Relaxed structures: amorphous Al0.5P0.5O1.22N0.52 on GaN

The learned potential PET-MAD made the insulator by melting and quenching. DFT then relaxed each cell, the stacks only partly.

A periodic stack with two interfaces, and hydrogen caps where the channel is cut (Al23Ga120H18N146O62P23), relaxed in r2SCAN:
392
Lattice="9.5674 5.5237 0 -9.5674 5.5237 0 0 0 47.3563" pbc="T T T"
Ga 1.614 2.719 0.01
Ga 4.756 2.829 0.048
Ga 6.339 5.482 0
Ga 3.16 5.535 0.122
Ga -3.139 5.617 0.075
Ga 1.631 8.25 0.13
Ga -6.337 5.52 0.16
N -0.014 1.816 0.592
N -1.605 4.548 0.617
N -4.716 4.629 0.63
N 7.99 4.62 0.59
N 6.376 7.331 0.613
N -0.013 7.35 0.626
N -3.174 7.483 0.643
N 1.542 4.536 0.665
N 4.754 4.641 0.731
N -6.361 7.374 0.693
N 3.277 7.447 0.664
N 1.615 10.111 0.697
Ga -0.006 1.838 2.569
Ga 3.192 1.854 2.621
Ga -4.769 4.599 2.599
Ga -1.589 4.59 2.575
Ga 1.579 4.591 2.595
Ga 4.783 4.609 2.631
Ga -3.183 7.396 2.582
Ga -0.017 7.362 2.572
Ga 3.208 7.382 2.604
Ga 6.375 7.358 2.571
Ga -1.592 10.123 2.553
Ga 1.589 10.124 2.625
N 0 0 3.237
N -4.784 2.762 3.237
N -1.595 2.762 3.237
N 1.595 2.762 3.237
N 4.784 2.762 3.237
N -6.378 5.524 3.237
N -3.189 5.524 3.237
N 0 5.524 3.237
N 3.189 5.524 3.237
N 6.378 5.524 3.237
N -1.595 8.286 3.237
N 1.595 8.286 3.237
Ga 0 0 5.194
Ga -4.784 2.762 5.194
Ga -1.595 2.762 5.194
Ga 1.595 2.762 5.194
Ga 4.784 2.762 5.194
Ga -6.378 5.524 5.194
Ga -3.189 5.524 5.194
Ga 0 5.524 5.194
Ga 3.189 5.524 5.194
Ga 6.378 5.524 5.194
Ga -1.595 8.286 5.194
Ga 1.595 8.286 5.194
N -3.189 1.841 5.835
N 0 1.841 5.835
N 3.189 1.841 5.835
N -7.973 4.603 5.835
N -4.784 4.603 5.835
N -1.595 4.603 5.835
N 1.595 4.603 5.835
N 4.784 4.603 5.835
N 7.973 4.603 5.835
N -3.189 7.365 5.835
N 0 7.365 5.835
N 3.189 7.365 5.835
Ga -3.189 1.841 7.792
Ga 0 1.841 7.792
Ga 3.189 1.841 7.792
Ga -7.973 4.603 7.792
Ga -4.784 4.603 7.792
Ga -1.595 4.603 7.792
Ga 1.595 4.603 7.792
Ga 4.784 4.603 7.792
Ga 7.973 4.603 7.792
Ga -3.189 7.365 7.792
Ga 0 7.365 7.792
Ga 3.189 7.365 7.792
N 0 0 8.432
N -4.784 2.762 8.432
N -1.595 2.762 8.432
N 1.595 2.762 8.432
N 4.784 2.762 8.432
N -6.378 5.524 8.432
N -3.189 5.524 8.432
N 0 5.524 8.432
N 3.189 5.524 8.432
N 6.378 5.524 8.432
N -1.595 8.286 8.432
N 1.595 8.286 8.432
Ga 0 0 10.389
Ga -4.784 2.762 10.389
Ga -1.595 2.762 10.389
Ga 1.595 2.762 10.389
Ga 4.784 2.762 10.389
Ga -6.378 5.524 10.389
Ga -3.189 5.524 10.389
Ga 0 5.524 10.389
Ga 3.189 5.524 10.389
Ga 6.378 5.524 10.389
Ga -1.595 8.286 10.389
Ga 1.595 8.286 10.389
N -3.189 1.841 11.029
N 0 1.841 11.029
N 3.189 1.841 11.029
N -7.973 4.603 11.029
N -4.784 4.603 11.029
N -1.595 4.603 11.029
N 1.595 4.603 11.029
N 4.784 4.603 11.029
N 7.973 4.603 11.029
N -3.189 7.365 11.029
N 0 7.365 11.029
N 3.189 7.365 11.029
H -3.189 1.841 12.049
H 0 1.841 12.049
H 3.189 1.841 12.049
H -7.973 4.603 12.049
H -1.595 4.603 12.049
H 4.784 4.603 12.049
H -3.189 7.365 12.049
H 0 7.365 12.049
H 3.189 7.365 12.049
H -3.189 1.841 16.009
H 0 1.841 16.009
H 3.189 1.841 16.009
H -7.973 4.603 16.009
H -1.595 4.603 16.009
H 4.784 4.603 16.009
H -3.189 7.365 16.009
H 0 7.365 16.009
H 3.189 7.365 16.009
N -3.189 1.841 17.029
N 0 1.841 17.029
N 3.189 1.841 17.029
N -7.973 4.603 17.029
N -4.784 4.603 17.029
N -1.595 4.603 17.029
N 1.595 4.603 17.029
N 4.784 4.603 17.029
N 7.973 4.603 17.029
N -3.189 7.365 17.029
N 0 7.365 17.029
N 3.189 7.365 17.029
Ga 0 0 17.669
Ga -4.784 2.762 17.669
Ga -1.595 2.762 17.669
Ga 1.595 2.762 17.669
Ga 4.784 2.762 17.669
Ga -6.378 5.524 17.669
Ga -3.189 5.524 17.669
Ga 0 5.524 17.669
Ga 3.189 5.524 17.669
Ga 6.378 5.524 17.669
Ga -1.595 8.286 17.669
Ga 1.595 8.286 17.669
N 0 0 19.626
N -4.784 2.762 19.626
N -1.595 2.762 19.626
N 1.595 2.762 19.626
N 4.784 2.762 19.626
N -6.378 5.524 19.626
N -3.189 5.524 19.626
N 0 5.524 19.626
N 3.189 5.524 19.626
N 6.378 5.524 19.626
N -1.595 8.286 19.626
N 1.595 8.286 19.626
Ga -3.189 1.841 20.266
Ga 0 1.841 20.266
Ga 3.189 1.841 20.266
Ga -7.973 4.603 20.266
Ga -4.784 4.603 20.266
Ga -1.595 4.603 20.266
Ga 1.595 4.603 20.266
Ga 4.784 4.603 20.266
Ga 7.973 4.603 20.266
Ga -3.189 7.365 20.266
Ga 0 7.365 20.266
Ga 3.189 7.365 20.266
N -3.189 1.841 22.223
N 0 1.841 22.223
N 3.189 1.841 22.223
N -7.973 4.603 22.223
N -4.784 4.603 22.223
N -1.595 4.603 22.223
N 1.595 4.603 22.223
N 4.784 4.603 22.223
N 7.973 4.603 22.223
N -3.189 7.365 22.223
N 0 7.365 22.223
N 3.189 7.365 22.223
Ga 0 0 22.863
Ga -4.784 2.762 22.863
Ga -1.595 2.762 22.863
Ga 1.595 2.762 22.863
Ga 4.784 2.762 22.863
Ga -6.378 5.524 22.863
Ga -3.189 5.524 22.863
Ga 0 5.524 22.863
Ga 3.189 5.524 22.863
Ga 6.378 5.524 22.863
Ga -1.595 8.286 22.863
Ga 1.595 8.286 22.863
N 0 0 24.82
N -4.784 2.762 24.82
N -1.595 2.762 24.82
N 1.595 2.762 24.82
N 4.784 2.762 24.82
N -6.378 5.524 24.82
N -3.189 5.524 24.82
N 0 5.524 24.82
N 3.189 5.524 24.82
N 6.378 5.524 24.82
N -1.595 8.286 24.82
N 1.595 8.286 24.82
Ga 3.195 1.849 25.437
Ga -4.8 4.598 25.421
Ga -1.589 4.579 25.417
Ga -0.01 7.366 25.435
Ga 3.181 7.374 25.431
Ga 0.017 1.821 25.501
Ga -7.979 4.624 25.491
Ga 1.584 4.597 25.485
Ga 4.795 4.607 25.471
Ga 7.985 4.613 25.495
Ga -3.184 7.372 25.475
Ga 6.37 7.365 25.476
N 3.236 1.897 27.344
N -1.599 4.5 27.333
N -4.823 4.587 27.346
N 0.084 1.786 27.45
N 4.798 4.629 27.441
N 7.995 4.621 27.439
N -7.954 4.655 27.447
N -0.047 7.349 27.351
N 3.13 7.387 27.362
N 6.316 7.37 27.434
N 1.55 4.61 27.512
N -3.174 7.33 27.482
Ga -3.195 5.423 27.86
Ga -0.108 5.531 27.996
Ga -6.349 5.599 28.038
Ga 3.167 5.563 27.968
Ga 1.524 8.318 27.971
Ga 4.712 8.293 28.013
Ga -1.57 2.667 28.067
Ga 1.647 2.732 28.077
Ga 4.803 2.781 28.067
Ga 6.429 5.549 28.091
Ga -1.572 8.296 28.107
Ga 0.03 11.015 28.289
O -1.422 2.048 29.723
O -3.215 4.635 29.672
O -0.893 5.63 29.711
O 3.429 5.915 29.805
N -5.824 5.982 29.836
N 1.297 8.215 29.839
O 2.211 2.592 29.885
O 4.181 8.563 29.856
O 6.41 5.43 30.005
N -1.452 8.38 30.008
N 4.783 3.003 30.064
N -0.075 10.554 30.24
Al 4.75 4.951 30.529
P -6.1 7.439 30.494
Al 2.869 7.503 30.49
P 0.001 8.929 30.506
Al -4.867 4.605 30.555
P -2.068 5.268 30.61
Al 8.068 6.213 30.745
Al -3.04 8.155 30.878
N -2.865 6.409 31.35
O -1.658 4.194 31.595
O -6.167 7.333 31.999
O 0.151 8.395 32.131
O -4.842 4.34 32.244
O 4.617 5.207 32.175
O 2.471 7.388 32.19
O 0.481 5.837 32.296
O -1.455 1.221 32.415
O -3.291 8.539 32.681
P 1.069 7.188 32.767
O 0.916 1.384 33.05
Al -0.759 4.745 32.983
Al -2.988 6.831 33.128
Al 4.995 4.06 33.32
P -0.506 1.689 33.556
P -5.072 4.832 33.688
Al -7.028 6.975 33.678
O -0.502 3.252 33.762
O -6.539 5.208 33.864
O -1.72 5.915 33.919
O -4.382 6.211 33.922
O 3.397 3.236 33.965
N 1.076 7.173 34.362
O -4.422 3.792 34.572
N -0.92 1.001 34.892
O 4.97 4.661 35.007
P 3.578 4.047 35.337
P 1.157 5.974 35.374
O 2.057 1.644 35.476
N 2.397 5.065 35.555
Al -1.902 6.14 35.686
O -2.701 7.644 35.865
Al -3.832 3.363 36.233
N -0.127 5.667 36.196
P -1.296 1.463 36.343
O -2.783 1.913 36.453
N 3.94 2.96 36.488
O -2.514 4.649 36.469
P -6.638 7.212 36.708
O -7.855 4.628 36.752
O -5.716 5.928 36.786
O -0.478 2.667 36.929
Al -3.763 8.501 36.893
N -5.402 3.363 37.105
Al -0.911 4.307 37.249
P -6.402 4.48 37.31
O 8.615 5.784 37.286
O 5.884 4.592 37.76
Al 0.231 10.126 37.794
O 2.243 1.755 38.058
O 0.543 8.383 38.183
O -3.824 7.937 38.627
O -0.955 4.957 38.835
N -6.735 4.856 38.916
P 5.486 3.883 39.072
N 4.049 4.246 39.622
Al -6.883 6.596 39.734
P 0.222 8.336 39.7
N -0.473 9.869 39.742
P -6.669 3.961 40.247
O 6.494 4.275 40.237
P -0.901 5.628 40.219
N -0.719 7.206 40.181
O 1.811 2.665 40.311
O -5.31 3.355 40.584
N 1.668 8.421 40.579
P 3.303 3.33 40.66
O -5.59 7.454 40.703
P 7.91 4.681 40.797
O -2.214 5.233 40.919
O 0.279 5.009 40.955
O 7.802 6.197 41.026
O -6.974 5.254 41.162
Al 0.94 3.581 41.641
O 3.989 6.472 41.704
N 2.727 4.126 41.949
O -1.534 9.481 42.114
Al 4.65 8.03 42.188
Al -1.718 1.89 42.264
O -0.223 2.612 42.403
Al -2.841 5.536 42.534
Al 1.767 8.036 42.464
O -4.52 5.477 42.63
P 3.253 5.528 42.709
Al -6.152 5.191 42.783
O 3.272 8.913 42.957
N -3.279 2.311 43.103
N 1.902 6.352 43.119
N -1.694 6.72 43.386
O 0.628 9.05 43.414
O -7.384 6.209 43.538
Al -1.916 8.498 43.597
O -3.574 8.918 43.771
N 4.22 5.172 43.85
N -2.287 4.442 44.016
P -2.943 3.067 44.547
P 5.137 4.263 44.7
P -1.616 5.782 44.694
Al 1.422 6.327 44.859
P 0.365 9.241 44.925
P -7.656 6.239 45.036
N -1.1 8.798 45.295
O -1.861 2.359 45.426
O -4.217 3.19 45.437
N -8.952 5.266 45.423
N -0.174 5.629 45.405
O 1.584 2.109 45.559
O 4.402 3.26 45.642
O 6.086 5.16 45.558
O 1.441 8.237 45.559
O -6.383 5.629 45.666
O 2.67 5.834 45.836
O -2.654 6.252 45.769
Ga -1.557 8.317 47.153
Ga -1.614 2.703 47.296
Ga -4.696 2.805 47.275
Ga -0.018 5.485 47.3
Ga 0.03 11.023 47.331

A periodic stack with two interfaces, and hydrogen caps where the channel is cut (Al23Ga120H18N146O62P23), relaxed in r2SCAN:
392
Lattice="9.5674 5.5237 0 -9.5674 5.5237 0 0 0 47.6632" pbc="T T T"
Ga 3.14 5.563 0.04
Ga -1.586 2.678 0.051
Ga 1.633 8.371 0.068
Ga 1.588 2.835 0.18
Ga -0.045 5.551 0.232
N 4.762 4.548 0.452
N -1.647 4.549 0.633
N -4.81 4.641 0.62
N 7.901 4.584 0.631
N -7.917 4.712 0.587
N -3.218 7.302 0.583
N 6.355 7.32 0.615
N 0.036 1.806 0.656
N 0.021 7.423 0.655
N 3.2 7.401 0.682
N 3.135 1.923 0.761
N 1.575 4.644 0.781
Ga 4.792 4.585 2.504
Ga -3.2 7.353 2.542
Ga 0.008 1.831 2.606
Ga 3.189 1.845 2.641
Ga -7.957 4.636 2.556
Ga -4.791 4.613 2.558
Ga -1.622 4.591 2.596
Ga 7.954 4.602 2.567
Ga 6.368 7.349 2.566
Ga 0.002 7.388 2.608
Ga 3.194 7.373 2.605
Ga 1.602 4.607 2.674
N 0 0 3.237
N -4.784 2.762 3.237
N -1.595 2.762 3.237
N 1.595 2.762 3.237
N 4.784 2.762 3.237
N -6.378 5.524 3.237
N -3.189 5.524 3.237
N 0 5.524 3.237
N 3.189 5.524 3.237
N 6.378 5.524 3.237
N -1.595 8.286 3.237
N 1.595 8.286 3.237
Ga 0 0 5.194
Ga -4.784 2.762 5.194
Ga -1.595 2.762 5.194
Ga 1.595 2.762 5.194
Ga 4.784 2.762 5.194
Ga -6.378 5.524 5.194
Ga -3.189 5.524 5.194
Ga 0 5.524 5.194
Ga 3.189 5.524 5.194
Ga 6.378 5.524 5.194
Ga -1.595 8.286 5.194
Ga 1.595 8.286 5.194
N -3.189 1.841 5.835
N 0 1.841 5.835
N 3.189 1.841 5.835
N -7.973 4.603 5.835
N -4.784 4.603 5.835
N -1.595 4.603 5.835
N 1.595 4.603 5.835
N 4.784 4.603 5.835
N 7.973 4.603 5.835
N -3.189 7.365 5.835
N 0 7.365 5.835
N 3.189 7.365 5.835
Ga -3.189 1.841 7.792
Ga 0 1.841 7.792
Ga 3.189 1.841 7.792
Ga -7.973 4.603 7.792
Ga -4.784 4.603 7.792
Ga -1.595 4.603 7.792
Ga 1.595 4.603 7.792
Ga 4.784 4.603 7.792
Ga 7.973 4.603 7.792
Ga -3.189 7.365 7.792
Ga 0 7.365 7.792
Ga 3.189 7.365 7.792
N 0 0 8.432
N -4.784 2.762 8.432
N -1.595 2.762 8.432
N 1.595 2.762 8.432
N 4.784 2.762 8.432
N -6.378 5.524 8.432
N -3.189 5.524 8.432
N 0 5.524 8.432
N 3.189 5.524 8.432
N 6.378 5.524 8.432
N -1.595 8.286 8.432
N 1.595 8.286 8.432
Ga 0 0 10.389
Ga -4.784 2.762 10.389
Ga -1.595 2.762 10.389
Ga 1.595 2.762 10.389
Ga 4.784 2.762 10.389
Ga -6.378 5.524 10.389
Ga -3.189 5.524 10.389
Ga 0 5.524 10.389
Ga 3.189 5.524 10.389
Ga 6.378 5.524 10.389
Ga -1.595 8.286 10.389
Ga 1.595 8.286 10.389
N -3.189 1.841 11.029
N 0 1.841 11.029
N 3.189 1.841 11.029
N -7.973 4.603 11.029
N -4.784 4.603 11.029
N -1.595 4.603 11.029
N 1.595 4.603 11.029
N 4.784 4.603 11.029
N 7.973 4.603 11.029
N -3.189 7.365 11.029
N 0 7.365 11.029
N 3.189 7.365 11.029
H -3.189 1.841 12.049
H 0 1.841 12.049
H 3.189 1.841 12.049
H -7.973 4.603 12.049
H -1.595 4.603 12.049
H 4.784 4.603 12.049
H -3.189 7.365 12.049
H 0 7.365 12.049
H 3.189 7.365 12.049
H -3.189 1.841 16.009
H 0 1.841 16.009
H 3.189 1.841 16.009
H -7.973 4.603 16.009
H -1.595 4.603 16.009
H 4.784 4.603 16.009
H -3.189 7.365 16.009
H 0 7.365 16.009
H 3.189 7.365 16.009
N -3.189 1.841 17.029
N 0 1.841 17.029
N 3.189 1.841 17.029
N -7.973 4.603 17.029
N -4.784 4.603 17.029
N -1.595 4.603 17.029
N 1.595 4.603 17.029
N 4.784 4.603 17.029
N 7.973 4.603 17.029
N -3.189 7.365 17.029
N 0 7.365 17.029
N 3.189 7.365 17.029
Ga 0 0 17.669
Ga -4.784 2.762 17.669
Ga -1.595 2.762 17.669
Ga 1.595 2.762 17.669
Ga 4.784 2.762 17.669
Ga -6.378 5.524 17.669
Ga -3.189 5.524 17.669
Ga 0 5.524 17.669
Ga 3.189 5.524 17.669
Ga 6.378 5.524 17.669
Ga -1.595 8.286 17.669
Ga 1.595 8.286 17.669
N 0 0 19.626
N -4.784 2.762 19.626
N -1.595 2.762 19.626
N 1.595 2.762 19.626
N 4.784 2.762 19.626
N -6.378 5.524 19.626
N -3.189 5.524 19.626
N 0 5.524 19.626
N 3.189 5.524 19.626
N 6.378 5.524 19.626
N -1.595 8.286 19.626
N 1.595 8.286 19.626
Ga -3.189 1.841 20.266
Ga 0 1.841 20.266
Ga 3.189 1.841 20.266
Ga -7.973 4.603 20.266
Ga -4.784 4.603 20.266
Ga -1.595 4.603 20.266
Ga 1.595 4.603 20.266
Ga 4.784 4.603 20.266
Ga 7.973 4.603 20.266
Ga -3.189 7.365 20.266
Ga 0 7.365 20.266
Ga 3.189 7.365 20.266
N -3.189 1.841 22.223
N 0 1.841 22.223
N 3.189 1.841 22.223
N -7.973 4.603 22.223
N -4.784 4.603 22.223
N -1.595 4.603 22.223
N 1.595 4.603 22.223
N 4.784 4.603 22.223
N 7.973 4.603 22.223
N -3.189 7.365 22.223
N 0 7.365 22.223
N 3.189 7.365 22.223
Ga 0 0 22.863
Ga -4.784 2.762 22.863
Ga -1.595 2.762 22.863
Ga 1.595 2.762 22.863
Ga 4.784 2.762 22.863
Ga -6.378 5.524 22.863
Ga -3.189 5.524 22.863
Ga 0 5.524 22.863
Ga 3.189 5.524 22.863
Ga 6.378 5.524 22.863
Ga -1.595 8.286 22.863
Ga 1.595 8.286 22.863
N 0 0 24.82
N -4.784 2.762 24.82
N -1.595 2.762 24.82
N 1.595 2.762 24.82
N 4.784 2.762 24.82
N -6.378 5.524 24.82
N -3.189 5.524 24.82
N 0 5.524 24.82
N 3.189 5.524 24.82
N 6.378 5.524 24.82
N -1.595 8.286 24.82
N 1.595 8.286 24.82
Ga -4.773 4.589 25.424
Ga -1.6 4.606 25.444
Ga 1.61 4.594 25.431
Ga 4.804 4.61 25.435
Ga -6.363 7.365 25.441
Ga -0.026 7.373 25.428
Ga -3.17 1.845 25.514
Ga -0.011 1.835 25.485
Ga -7.982 4.615 25.452
Ga 7.972 4.629 25.487
Ga 3.202 7.333 25.483
Ga -3.212 7.361 25.486
N -4.751 4.515 27.342
N 4.899 4.647 27.321
N 1.625 4.534 27.368
N -1.571 4.673 27.387
N 8.006 4.692 27.424
N -6.334 7.312 27.38
N -0.082 7.412 27.403
N -0.004 1.831 27.454
N -3.11 1.906 27.505
N 3.172 7.229 27.53
N -3.277 7.329 27.471
N 1.607 10.103 27.451
Ga 1.573 8.236 27.847
Ga 1.637 2.687 27.94
Ga -6.314 5.474 27.92
Ga 0.071 5.53 27.911
Ga -3.213 5.476 28.042
Ga -1.733 8.366 28.034
Ga 4.757 2.867 28.133
Ga 6.388 5.56 28.148
Ga 4.779 8.219 28.078
Ga 0.031 0.019 28.214
Ga -1.502 2.873 28.155
Ga 3.264 5.257 28.17
N 3.756 3.814 29.501
O 0.91 5.929 29.574
O -5.924 5.211 29.721
O -2.424 8.914 29.651
O 1.635 2.321 29.821
N -0.99 3.617 29.931
O 5.694 6.059 29.88
N -3.347 4.954 29.984
N 4.578 8.354 30.019
N -0.024 10.862 30.084
O 0.059 8.119 30.376
P -4.855 4.395 30.469
P 2.902 3.081 30.619
Al -1.133 9.44 30.634
P 0.225 6.657 30.734
P -1.946 4.598 30.762
O -1.257 6.078 30.826
P 5.101 7.021 30.928
Al 0.434 3.061 31
O -5.923 7.449 31.303
P 0.246 0.215 31.644
N 1.979 3.958 31.578
O 3.862 6.367 31.569
O -0.173 1.71 31.927
O -3.427 2.014 31.884
O -5.099 4.686 31.934
O 0.984 6.486 32.002
O -2.035 4.186 32.216
Al -6.265 6.024 32.311
N -0.935 10.254 32.263
Al 2.477 5.548 32.395
N -7.992 5.387 32.482
Al -2.277 2.699 33.284
P 7.824 4.891 33.652
O 7.371 6.392 33.767
O -5.642 6.431 33.895
O -2.76 9.4 33.864
O 2.153 5.481 34.086
Al 1.157 9.968 34.155
O 1.289 8.304 34.311
N -0.682 3.434 34.506
N -3.495 2.846 34.642
O 4.637 5.871 34.601
O -0.551 10.482 34.77
Al 1.243 6.758 35.018
O -0.379 6.071 35.14
Al 6.047 6.596 35.086
P -5.994 5.844 35.246
O -7.423 5.363 35.299
Al 3.335 5.23 35.443
P -1.103 4.787 35.475
O -5.117 4.632 35.589
N 1.774 2.825 35.77
P 0.207 2.854 35.781
P -3.679 3.901 35.785
N -2.606 5.068 35.761
O -0.418 1.512 36.292
O -5.703 6.908 36.327
O 2.257 6.306 36.409
P 8.475 5.559 36.483
N 6.915 5.691 36.451
N 4.025 3.972 36.638
P 3.06 2.753 36.728
O -0.316 4.051 36.732
O -3.895 3.21 37.126
O -0.271 10.254 37.337
Al 5.585 4.797 37.653
O 4.568 6.241 38.068
O 2.742 2.329 38.188
Al 2.657 6.36 38.154
Al 4.735 8.025 38.431
O 2.887 8.059 38.548
N 6.514 3.889 38.849
O 1.734 5.304 39.101
N -0.662 7.977 39.181
O -8.083 6.013 39.276
P 1.825 1.958 39.434
O 0.601 2.848 39.376
P -1.79 9.067 39.644
O -4.731 3.32 39.927
Al 0.459 4.564 39.955
O -1.029 5.553 40.012
Al 3.174 8.53 40.274
O -1.023 10.266 40.289
P -0.812 7.013 40.448
O 2.781 2.207 40.578
Al 0.659 10.609 40.565
N -2.043 7.947 41.118
O 1.782 9.34 41.12
O 2.986 7.095 41.233
O 0.296 6.95 41.521
O 0.689 0.847 41.739
O 5.279 3.136 41.654
O 0.401 4.162 41.691
Al 3.633 2.769 41.987
Al 1.474 7.973 42.323
P -3.057 8.136 42.381
N 2.892 4.384 42.5
Al 3.564 6.111 42.532
P 1.384 4.004 42.811
P 0.637 1.161 43.225
O -3.158 6.86 43.23
O 5.14 5.776 43.292
O -5.678 7.289 43.405
N 1.395 2.575 43.517
N -2.657 9.34 43.485
O 2.658 7.338 43.562
N -0.878 0.975 43.672
O 0.326 8.781 43.654
O -5.005 4.591 43.972
O 0.964 5.041 43.977
O -7.913 5.74 43.964
O -2.925 3.076 44.068
P 5.774 4.767 44.258
Al -4.518 6.253 44.368
Al -1.219 8.901 44.598
Al 3.203 2.616 44.794
P -3.997 3.727 44.817
Al 1.111 9.886 44.82
O 4.668 3.927 44.945
P 8.205 6.235 45.137
Al 3.082 7.578 45.222
N 6.665 5.543 45.429
P 1.389 4.962 45.489
O -3.426 5.037 45.693
N -0.373 10.529 45.746
N 4.677 8.266 45.78
O 1.944 3.495 45.886
N 2.54 5.952 45.921
O -1.662 7.873 45.866
O 1.924 8.773 45.891
O -1.293 1.947 46.032
N -5.495 6.932 45.999
O 0.019 5.124 46.114
Ga -3.213 5.465 47.535
Ga 6.352 5.503 47.463
Ga -6.259 5.734 47.524
Ga -4.849 8.124 47.491
Ga -4.783 2.793 47.642
Ga -1.629 8.256 47.619
Ga -0.044 10.974 47.64
